Relaxed point defects in In4Y2O9 (P63cm)

Each is one defect in a periodic cell, named by the atoms that it adds and removes. Nearby atoms may have rearranged, and its site needn't be the most stable one. Unless it was free, the lattice is the bulk crystal's, which may come from another functional.

Y in place of one O atom (In24O53Y13, charge +2, atomic moments summing to 0.8 μB), loosely relaxed in r2SCAN:
90
Lattice="9.3802 5.4157 0 0 10.8313 0 0 0 12.1717" pbc="T T T"
In 3.143 5.439 0.039
Y 3.141 1.824 0.416
Y 0.01 3.632 0.415
Y 6.273 7.253 0.398
Y 3.145 9.055 0.398
Y 9.344 12.53 0.38
Y 6.182 14.354 0.378
O 8.559 6.949 0.989
O 1.732 10.884 1.004
O 5.075 5.417 1.135
O 2.159 7.099 1.134
O 5.325 9.222 1.126
O 2.208 3.822 1.184
O 8.101 10.777 1.162
O 5.284 12.404 1.162
O 8.182 14.168 1.458
Y 9.187 15.931 1.763
O 6.329 7.278 2.855
O 9.367 8.912 2.909
O 3.146 9.115 2.855
O 3.036 12.565 2.91
O 6.063 3.546 2.992
O 0.045 7.014 2.986
In 2.106 3.647 3.27
In 5.229 5.471 3.266
In 2.127 7.261 3.265
In 5.225 9.043 3.256
In 8.308 10.666 3.271
In 5.086 12.529 3.271
In 8.37 7.141 3.532
In 2 10.81 3.519
In 8.002 13.844 3.54
O 3.157 5.464 3.655
O 6.255 10.834 3.714
O 2.049 3.553 5.326
O 5.381 5.469 5.341
O 2.044 7.393 5.34
O 5.129 8.883 5.332
O 8.473 10.869 5.346
O 5.174 12.772 5.346
O 8.337 14.439 5.409
O 2.187 10.854 5.539
O 8.303 7.327 5.55
In 3.154 5.462 6.055
In 6.261 10.847 6.108
In 0.029 0.052 6.35
Y 3.196 1.863 6.492
Y 0.014 3.702 6.496
Y 6.227 3.651 6.527
Y 0.049 7.218 6.529
Y 6.231 7.249 6.538
Y 3.161 9.02 6.535
O 1.019 1.764 7.177
O 7.207 12.484 7.247
O 4.081 3.869 7.261
O 7.479 5.404 7.276
O 1.311 5.47 7.263
O 4.065 7.044 7.297
O 0.942 9.18 7.275
O 7.167 9.245 7.267
O 4.418 10.83 7.264
O 9.361 9.134 8.93
O 3.229 12.674 8.928
O 6.26 7.213 9.047
O 3.118 9.028 9.045
O 9.374 12.631 9.018
O 6.251 14.434 9.019
In 1.163 2.014 9.183
In 7.287 5.402 9.335
In 1.036 9.011 9.334
In 7.272 12.597 9.342
O 0.085 0.146 9.371
In 4.175 3.673 9.364
In 1.094 5.453 9.365
In 4.165 7.214 9.383
In 7.288 9.052 9.354
In 4.192 10.838 9.353
O 6.24 10.813 9.847
O 3.139 5.435 9.868
O 1.233 2.13 11.243
In 0.187 0.317 11.426
O 4.233 3.463 11.435
O 7.387 5.304 11.424
O 0.884 5.397 11.434
O 7.426 8.844 11.412
O 0.908 9.048 11.422
O 3.939 10.853 11.413
O 7.357 12.74 11.411
O 4.259 7.375 11.456
In 6.248 10.821 12.157

Y in place of one O atom (In24O53Y13, charge +4, atomic moments summing to 0.7 μB), loosely relaxed in r2SCAN:
90
Lattice="9.3802 5.4157 0 0 10.8313 0 0 0 12.1717" pbc="T T T"
In 3.093 5.415 0.037
Y 3.124 1.808 0.324
Y 3.123 9.021 0.323
Y 6.241 3.631 0.351
Y 6.243 7.198 0.352
Y 9.372 9.043 0.427
Y 9.373 12.618 0.427
O 1.811 10.829 0.985
O 5.298 9.183 1.097
O 5.299 12.474 1.097
O 2.214 3.731 1.213
O 4.962 5.414 1.153
O 8.487 6.985 1.173
O 2.215 7.097 1.214
O 8.057 10.829 1.194
O 8.486 14.674 1.172
O 6.304 3.69 2.87
O 6.306 7.142 2.871
O 9.348 9.028 2.937
O 9.349 12.629 2.937
O 3.093 9.252 3.036
In 1.524 10.829 2.986
O 3.094 12.409 3.033
In 5.293 8.896 3.112
In 5.295 12.764 3.112
In 5.112 5.416 3.237
In 8.378 7.173 3.23
In 8.377 14.483 3.23
In 2.088 3.555 3.282
In 2.088 7.273 3.283
In 8.26 10.828 3.263
O 3.049 5.414 3.72
O 6.095 10.831 3.728
Y 3.893 10.829 4.664
O 4.928 8.882 5.223
O 1.813 10.831 5.156
O 4.925 12.778 5.224
O 5.295 5.414 5.306
O 8.308 7.171 5.272
O 8.409 10.829 5.334
O 8.308 14.488 5.273
O 1.952 3.481 5.354
O 1.951 7.348 5.355
In 3.064 5.414 6.038
In 6.392 10.83 6.227
In 9.307 5.414 6.268
Y 6.184 3.656 6.455
Y 6.185 7.172 6.455
Y 9.343 9.032 6.475
Y 9.343 12.627 6.475
Y 2.994 2.047 6.692
Y 2.994 8.782 6.69
O 4.204 10.83 6.978
O 1.216 5.415 7.226
O 7.128 9.131 7.188
O 7.128 12.53 7.187
O 0.882 1.641 7.3
O 4.041 3.863 7.278
O 7.412 5.414 7.253
O 4.042 6.967 7.278
O 0.884 9.188 7.3
O 9.326 9.056 8.939
O 9.325 12.606 8.937
O 3.117 1.822 9.005
O 6.227 3.61 8.971
O 6.228 7.221 8.97
O 3.116 9.009 9.005
In 7.273 5.415 9.348
In 7.257 9.023 9.346
In 4.146 10.831 9.288
In 7.257 12.639 9.345
In 0.975 1.829 9.385
In 4.157 3.669 9.392
In 1.024 5.416 9.366
In 4.159 7.163 9.391
In 0.975 9.002 9.385
O 6.207 10.831 9.603
O 3.077 5.417 9.813
O 9.352 5.415 9.763
O 1.08 1.983 11.412
O 4.232 3.499 11.436
O 7.138 5.415 11.41
O 4.234 7.332 11.435
O 1.081 8.845 11.411
O 7.358 8.926 11.417
O 4.049 10.831 11.372
O 7.358 12.736 11.416
O 0.896 5.415 11.47
In 9.334 5.414 12.058
In 6.244 10.83 12.124

Y in place of one O atom (In24O53Y13, charge -2, atomic moments summing to 0.7 μB), loosely relaxed in r2SCAN:
90
Lattice="9.3802 5.4157 0 0 10.8313 0 0 0 12.1717" pbc="T T T"
In 6.259 10.648 0.034
In 3.153 5.451 0.056
Y 3.281 12.7 0.241
Y 6.365 3.689 0.396
Y 6.338 7.181 0.447
Y 3.156 9.082 0.38
Y 0.097 3.644 0.473
Y 0.077 7.27 0.499
O 1.909 10.975 0.746
O 5.529 12.463 0.885
O 8.644 7.015 1.125
O 8.105 10.911 1.095
O 2.326 3.753 1.219
O 4.981 5.437 1.162
O 2.314 7.116 1.213
O 5.296 9.104 1.196
O 8.58 14.709 1.298
In 1.512 11.358 2.746
O 6.57 6.944 2.787
O 6.297 3.743 2.853
O 9.353 9.201 2.899
O 2.649 9.554 2.941
O 3.659 12.523 2.949
O 0.17 7.192 2.966
In 5.779 12.555 2.977
In 5.143 8.412 3.231
In 2.108 3.381 3.3
In 5.1 5.414 3.275
In 2.309 7.346 3.326
In 8.532 7.268 3.336
In 8.231 10.912 3.275
In 8.376 14.351 3.365
O 6.095 10.39 3.652
O 3.022 5.274 3.792
O 9.217 16.12 4.057
Y 3.932 10.749 4.345
O 1.953 3.379 5.421
O 5.359 5.397 5.355
O 1.971 7.354 5.428
O 8.137 7.51 5.373
O 8.387 10.819 5.398
O 8.082 14.041 5.393
O 4.983 12.392 5.57
O 4.902 9.213 5.761
O 2.416 10.811 5.807
In 3.095 5.386 6.045
In 9.343 5.421 6.177
In 6.362 10.8 6.264
Y 6.209 7.227 6.54
Y 9.328 9.036 6.529
Y 9.317 12.581 6.532
Y 6.216 14.394 6.508
Y 2.979 1.944 6.709
Y 2.936 8.817 6.759
O 4.061 3.838 7.249
O 7.475 5.415 7.232
O 0.795 1.623 7.328
O 1.279 5.375 7.263
O 4.07 6.924 7.302
O 0.735 9.207 7.326
O 7.182 9.185 7.363
O 7.158 12.422 7.389
O 6.257 3.653 8.932
O 3.115 1.866 9.004
O 0.048 7.165 8.95
O 6.279 7.216 8.99
O 3.015 8.909 9.023
O 9.366 9.073 8.99
In 4.388 10.798 9.216
In 7.33 5.419 9.339
In 1.034 1.85 9.403
In 4.184 3.657 9.358
In 1.089 5.402 9.403
In 4.186 7.197 9.408
In 0.966 9.002 9.434
In 7.303 9.045 9.446
In 7.352 12.704 9.446
O 3.142 5.415 9.835
O 0.019 0.038 9.86
O 6.566 10.902 10.076
O 1.301 2.281 11.347
O 4.122 10.778 11.319
O 7.748 13.306 11.333
O 4.385 3.543 11.403
O 7.159 5.464 11.406
O 4.318 7.369 11.442
O 0.963 5.477 11.495
O 7.462 8.769 11.489
O 1.171 8.85 11.458
In 9.342 16.202 12.102

In in place of one O atom (In25O53Y12, charge +1), loosely relaxed in r2SCAN:
90
Lattice="9.3802 5.4157 0 0 10.8313 0 0 0 12.1717" pbc="T T T"
In 3.133 5.385 0.001
In 6.286 10.809 0.012
Y 3.164 1.91 0.26
Y 3.139 8.892 0.272
Y 6.235 7.225 0.423
Y 9.36 9.037 0.405
Y 9.369 12.62 0.414
Y 6.272 14.426 0.416
O 2.214 3.802 1.14
O 2.234 6.949 1.133
O 5.258 9.21 1.15
O 5.297 12.41 1.138
O 5.011 5.398 1.159
O 8.367 7.07 1.176
O 8.102 10.814 1.196
O 8.424 14.644 1.178
In 1.126 10.929 1.961
O 2.321 9.231 2.489
O 2.813 12.434 2.671
O 0.036 3.565 2.872
O 0.006 7.231 2.857
O 6.199 7.241 2.91
O 6.213 14.396 2.897
In 2.079 7.247 3.237
In 5.281 12.528 3.219
In 2.115 3.545 3.259
In 5.148 5.401 3.252
In 8.274 7.246 3.31
In 5.384 9.139 3.272
In 8.488 10.818 3.304
In 8.307 14.419 3.293
O 3.073 5.406 3.693
O 9.305 5.434 3.674
O 6.496 10.871 3.842
In 3.265 10.636 3.859
O 2.046 3.429 5.332
O 5.364 5.401 5.308
O 2.064 7.409 5.312
O 5.033 12.753 5.277
O 8.275 14.275 5.345
O 8.265 7.378 5.366
O 5.151 8.864 5.38
O 8.716 10.818 5.36
O 2.146 10.809 5.523
In 3.132 5.401 6.046
In 0.007 10.816 6.074
In 6.248 10.81 6.115
Y 6.241 14.41 6.437
Y 0.028 3.622 6.508
Y 0.031 7.197 6.498
Y 6.262 7.214 6.475
Y 3.107 1.824 6.589
Y 3.133 8.965 6.628
O 4.073 3.806 7.245
O 7.516 5.38 7.185
O 7.164 12.41 7.225
O 0.918 1.615 7.272
O 1.343 5.421 7.287
O 4.068 6.978 7.262
O 0.931 9.189 7.284
O 7.19 9.241 7.258
O 4.388 10.823 7.292
O 6.265 7.222 8.949
O 6.257 14.41 8.938
O 3.122 1.825 9.02
O 3.125 8.975 9.037
O 9.35 9.05 8.976
O 9.343 12.604 8.973
In 1.01 1.824 9.333
In 4.177 3.642 9.327
In 7.276 5.397 9.253
In 4.181 7.147 9.34
In 7.26 12.588 9.343
In 1.058 5.411 9.368
In 1.007 8.997 9.351
In 7.262 9.059 9.351
In 4.134 10.821 9.388
O 9.345 5.412 9.716
O 3.126 5.391 9.869
O 6.18 10.83 9.882
O 7.073 5.411 11.341
O 1.099 1.985 11.387
O 4.314 3.458 11.396
O 0.825 5.416 11.421
O 4.285 7.334 11.397
O 1.095 8.871 11.416
O 7.351 8.883 11.419
O 3.787 10.82 11.444
O 7.377 12.775 11.42
In 9.166 5.443 11.883

In in place of one O atom (In25O53Y12, charge +3), relaxed in r2SCAN:
90
Lattice="9.3802 5.4157 0 0 10.8313 0 0 0 12.1717" pbc="T T T"
In 3.132 5.415 0.029
Y 3.142 1.837 0.324
Y 3.14 8.994 0.324
Y 6.294 7.205 0.414
Y 9.378 9.039 0.403
Y 9.379 12.625 0.403
Y 6.293 14.458 0.414
O 1.875 10.831 1.005
O 2.17 3.822 1.138
O 2.17 7.007 1.139
O 5.349 9.205 1.115
O 5.35 12.455 1.116
O 5.006 5.414 1.189
O 8.506 7.006 1.202
O 8.074 10.831 1.206
O 8.506 14.657 1.202
O 3.133 1.844 2.797
O 3.13 8.987 2.797
O 6.312 3.645 2.922
O 6.312 7.183 2.922
O 9.369 9.04 2.966
In 2.03 10.832 3.016
O 9.368 12.621 2.967
In 2.089 3.636 3.239
In 2.089 7.193 3.239
In 5.252 8.941 3.153
In 5.255 12.717 3.154
In 5.183 5.415 3.267
In 8.404 7.185 3.284
In 8.263 10.83 3.268
In 8.404 14.477 3.284
O 3.111 5.415 3.725
O 6.102 10.829 3.816
O 0.151 10.831 3.872
In 3.914 10.829 4.937
O 2.003 3.477 5.343
O 5.329 5.415 5.34
O 2.004 7.353 5.344
O 4.959 8.89 5.294
O 8.461 10.832 5.343
O 4.964 12.768 5.295
O 8.221 7.324 5.357
O 8.219 14.34 5.356
In 3.1 5.415 6.036
In 9.224 5.416 6.149
In 6.454 10.834 6.234
Y 6.231 3.643 6.495
Y 6.231 7.19 6.495
Y 9.369 9.013 6.455
Y 9.37 12.65 6.453
Y 3.08 2.099 6.715
Y 3.082 8.728 6.717
O 4.286 10.83 7.123
O 0.973 1.54 7.185
O 1.256 5.418 7.22
O 7.157 9.165 7.241
O 0.976 9.295 7.182
O 7.158 12.501 7.243
O 4.071 3.9 7.321
O 7.436 5.416 7.272
O 4.072 6.927 7.324
O -0.001 3.585 8.878
O 0 7.25 8.876
O 3.143 1.841 9.025
O 6.259 7.222 8.982
O 3.144 8.989 9.026
O 6.258 14.443 8.982
In 1.01 1.788 9.341
In 1.041 5.417 9.33
In 1.011 9.047 9.34
In 4.186 10.831 9.328
In 4.194 3.677 9.429
In 7.294 5.417 9.377
In 4.194 7.154 9.43
In 7.305 9.026 9.365
In 7.306 12.64 9.366
O 9.369 5.417 9.745
O 6.256 10.833 9.68
O 3.089 5.416 9.855
O 1.102 1.967 11.387
O 0.781 5.417 11.377
O 7.174 5.416 11.437
O 1.102 8.866 11.388
O 7.381 8.9 11.418
O 4.063 10.83 11.389
O 7.382 12.764 11.418
O 4.287 3.512 11.464
O 4.286 7.317 11.465
In 9.372 5.416 12.121
In 6.262 10.831 12.137

In in place of one O atom (In25O53Y12, charge +5), loosely relaxed in r2SCAN:
90
Lattice="9.3802 5.4157 0 0 10.8313 0 0 0 12.1717" pbc="T T T"
Y 3.213 1.94 0.341
Y 6.2 3.609 0.439
Y 9.379 9.011 0.43
Y 6.27 7.205 0.461
O 2.097 7.281 1.073
O 5.279 9.189 1.099
O 8.151 10.892 1.094
O 8.414 14.559 1.107
O 2.217 3.832 1.195
O 4.936 5.439 1.219
O 8.432 7 1.156
O 5.314 12.461 1.202
In 1.036 9.129 1.67
O 2.918 9.248 2.746
O 9.344 9.014 2.848
O 3.056 12.562 2.763
O 6.191 3.614 2.921
O 6.29 7.244 2.926
O 0.072 7.395 2.985
O 0.3 10.66 3.047
In 8.413 7.141 3.24
In 5.211 9.072 3.182
In 8.341 10.877 3.183
In 2.051 3.602 3.271
In 5.18 5.451 3.291
In 2.189 7.118 3.251
In 5.201 12.593 3.276
In 8.181 14.483 3.376
O 3.111 5.364 3.741
O 6.278 10.825 3.667
In 2.239 10.983 3.715
O 5.015 8.913 5.228
O 8.549 10.836 5.23
O 2.013 3.401 5.332
O 5.338 5.401 5.348
O 8.403 7.14 5.282
O 2.081 7.412 5.271
O 5.092 12.694 5.355
O 8.318 14.498 5.389
O 2.069 10.82 5.657
In 3.13 5.404 6.095
In 6.253 10.823 6.06
Y 0.034 7.228 6.26
In 9.356 5.404 6.397
Y 6.254 7.222 6.406
Y 0.009 3.625 6.462
Y 6.221 3.613 6.507
Y 3.137 8.975 6.515
Y 3.113 1.834 6.634
O 7.195 9.203 7.142
O 1.215 5.523 7.233
O 4.049 7.058 7.232
O 7.325 12.444 7.221
O 4.037 3.818 7.26
O 7.429 5.422 7.261
O 4.372 10.76 7.293
O 0.902 1.673 7.358
O 0.949 9.059 7.398
O 6.257 7.257 8.904
O 6.225 14.41 8.941
O 9.376 9.076 8.995
O 3.122 1.818 9.054
In 1.076 5.438 9.315
In 7.201 5.42 9.315
In 4.199 7.114 9.285
In 7.288 9.042 9.316
In 7.277 12.618 9.295
In 1.023 1.857 9.421
In 4.162 3.636 9.356
In 4.225 10.867 9.354
In 1.047 9.111 9.451
O 3.148 8.984 9.555
O 9.299 5.441 9.727
O 0.042 7.3 9.738
O 3.113 5.397 9.769
O 6.276 10.815 9.773
O 4.253 3.516 11.438
O 0.984 5.288 11.434
O 7.038 5.406 11.385
O 4.382 7.135 11.37
O 7.38 8.867 11.422
O 7.172 12.776 11.386
O 1.13 1.831 11.519
O 4.064 10.961 11.45
O 1.237 9.484 11.761
In 9.087 5.602 11.921
Y 3.444 8.927 12.025
Y 9.215 12.453 12.125
In 3.137 5.384 12.154
In 6.241 10.857 12.155

In in place of one O atom (In25O53Y12, charge -1), loosely relaxed in r2SCAN:
90
Lattice="9.3802 5.4157 0 0 10.8313 0 0 0 12.1717" pbc="T T T"
In 3.144 5.456 0.026
Y 0 3.628 0.395
Y 6.272 7.235 0.418
Y 3.129 9.049 0.415
Y 3.145 12.645 0.39
Y 9.367 12.638 0.382
Y 6.254 14.431 0.38
O 8.483 14.693 0.77
O 2.207 3.819 1.109
O 8.496 6.908 1.09
O 5.318 9.215 1.145
O 1.737 10.812 1.056
O 8.08 10.824 1.119
O 5.334 12.406 1.114
O 5.019 5.449 1.155
O 2.201 7.075 1.163
In 9.264 16.022 2.272
O 3.22 1.908 2.809
O 6.168 3.571 2.81
O 0.044 3.737 2.815
O 9.37 12.575 2.829
O 6.371 7.269 2.93
O 3.104 9.163 2.934
In 2.138 3.699 3.23
In 8.283 10.841 3.24
In 5.249 12.58 3.236
In 5.261 5.452 3.268
In 2.082 7.29 3.272
In 5.203 9.017 3.262
In 8.456 7.419 3.448
In 2.19 11.047 3.455
In 8.146 14.162 3.619
O 3.164 5.489 3.704
O 6.24 10.795 3.763
O 2.012 3.474 5.307
O 5.399 5.378 5.347
O 5.109 8.845 5.35
O 8.53 10.83 5.331
O 5.122 12.795 5.327
O 1.964 7.365 5.351
O 8.315 7.248 5.494
O 2.135 10.822 5.5
O 8.285 14.338 5.642
In 3.128 5.413 6.046
In 6.246 10.812 6.085
In 9.377 16.244 6.339
Y 3.147 1.83 6.52
Y 0.017 3.639 6.519
Y 6.219 7.213 6.502
Y 3.139 8.994 6.503
Y 6.201 3.59 6.567
Y 0.013 7.163 6.564
O 7.193 9.214 7.226
O 4.39 10.837 7.228
O 0.97 1.679 7.271
O 4.024 3.819 7.275
O 1.299 5.389 7.273
O 7.448 5.423 7.286
O 4.037 6.986 7.25
O 0.97 9.165 7.286
O 7.153 12.391 7.262
O 6.22 7.253 8.943
O 3.173 9.013 8.939
O 9.366 9.055 8.974
O 3.159 12.636 8.976
O 9.361 12.595 8.979
O 6.232 14.406 8.985
In 1.071 1.854 9.318
In 7.231 5.423 9.322
In 1.083 8.971 9.32
In 7.281 9.031 9.343
In 4.186 10.819 9.342
In 4.149 3.632 9.376
In 1.073 5.409 9.377
In 4.155 7.196 9.366
In 7.267 12.582 9.352
O 0.002 10.831 9.594
O 6.234 10.79 9.822
O 3.128 5.415 9.862
O 7.094 5.482 11.339
O 1.203 8.865 11.333
O 1.124 1.957 11.359
O 4.271 3.445 11.433
O 0.858 5.423 11.437
O 4.264 7.387 11.434
O 7.415 8.836 11.413
O 3.954 10.836 11.408
O 7.361 12.744 11.402
In 0.018 0.025 11.727
In 6.247 10.818 12.148

In in place of one O atom (In25O53Y12, charge +4, atomic moments summing to 0.7 μB), loosely relaxed in r2SCAN:
90
Lattice="9.3802 5.4157 0 0 10.8313 0 0 0 12.1717" pbc="T T T"
Y 3.211 1.938 0.364
Y 0 3.608 0.429
Y 6.214 3.608 0.446
Y 6.281 7.207 0.454
O 8.452 6.993 1.148
O 2.073 7.318 1.09
O 5.269 9.192 1.082
O 8.165 10.913 1.09
O 8.428 14.518 1.15
O 2.213 3.838 1.192
O 4.952 5.433 1.208
O 5.313 12.459 1.2
In 1.088 9.301 1.631
O 3.076 1.775 2.799
O 9.341 9.016 2.842
O 6.18 3.614 2.922
O 6.286 7.246 2.898
O 3.022 9.154 2.92
O 0.062 7.354 3.049
In 5.215 9.067 3.194
In 8.345 10.879 3.186
In 2.047 3.622 3.277
In 5.179 5.456 3.29
In 2.166 7.148 3.259
In 8.392 7.152 3.252
O 0.15 10.696 3.257
In 5.199 12.596 3.286
In 8.183 14.436 3.382
O 6.28 10.828 3.649
In 2.208 10.972 3.635
O 3.113 5.381 3.71
O 8.528 10.81 5.245
O 2.009 3.431 5.337
O 5.341 5.413 5.347
O 8.37 7.197 5.308
O 2.083 7.364 5.308
O 5.093 8.914 5.264
O 5.118 12.692 5.366
O 8.287 14.464 5.412
O 2.104 10.842 5.605
In 3.123 5.417 6.088
In 6.261 10.814 6.067
In 9.36 5.411 6.325
Y 0.025 7.212 6.263
Y 6.262 7.229 6.43
Y 0.004 3.621 6.475
Y 6.225 3.614 6.506
Y 3.153 8.986 6.474
Y 3.12 1.835 6.61
O 1.207 5.508 7.24
O 4.055 7.067 7.226
O 7.201 9.211 7.187
O 7.308 12.436 7.226
O 0.914 1.662 7.334
O 4.035 3.829 7.253
O 7.446 5.424 7.258
O 0.961 9.078 7.341
O 4.372 10.768 7.284
O 6.256 7.252 8.931
O 6.227 14.41 8.942
O 3.129 1.82 9.03
O 9.379 9.065 9.01
In 1.075 5.431 9.323
In 7.212 5.416 9.309
In 4.194 7.119 9.281
In 7.289 9.04 9.335
In 7.265 12.602 9.302
In 1.037 1.852 9.398
In 4.164 3.632 9.355
In 1.023 9.097 9.393
In 4.21 10.859 9.351
O 3.145 8.984 9.515
O 9.304 5.463 9.7
O 0.015 7.267 9.679
O 3.12 5.394 9.763
O 6.258 10.806 9.793
O 4.249 3.514 11.441
O 0.996 5.309 11.438
O 7.056 5.398 11.387
O 4.367 7.138 11.374
O 7.392 8.869 11.433
O 7.185 12.781 11.39
O 1.149 1.84 11.502
O 4.022 10.955 11.45
O 1.133 9.287 11.597
In 9.131 5.591 11.892
Y 3.417 8.92 12.015
Y 9.255 12.505 12.125
In 3.139 5.393 12.162
In 6.243 10.861 12.166
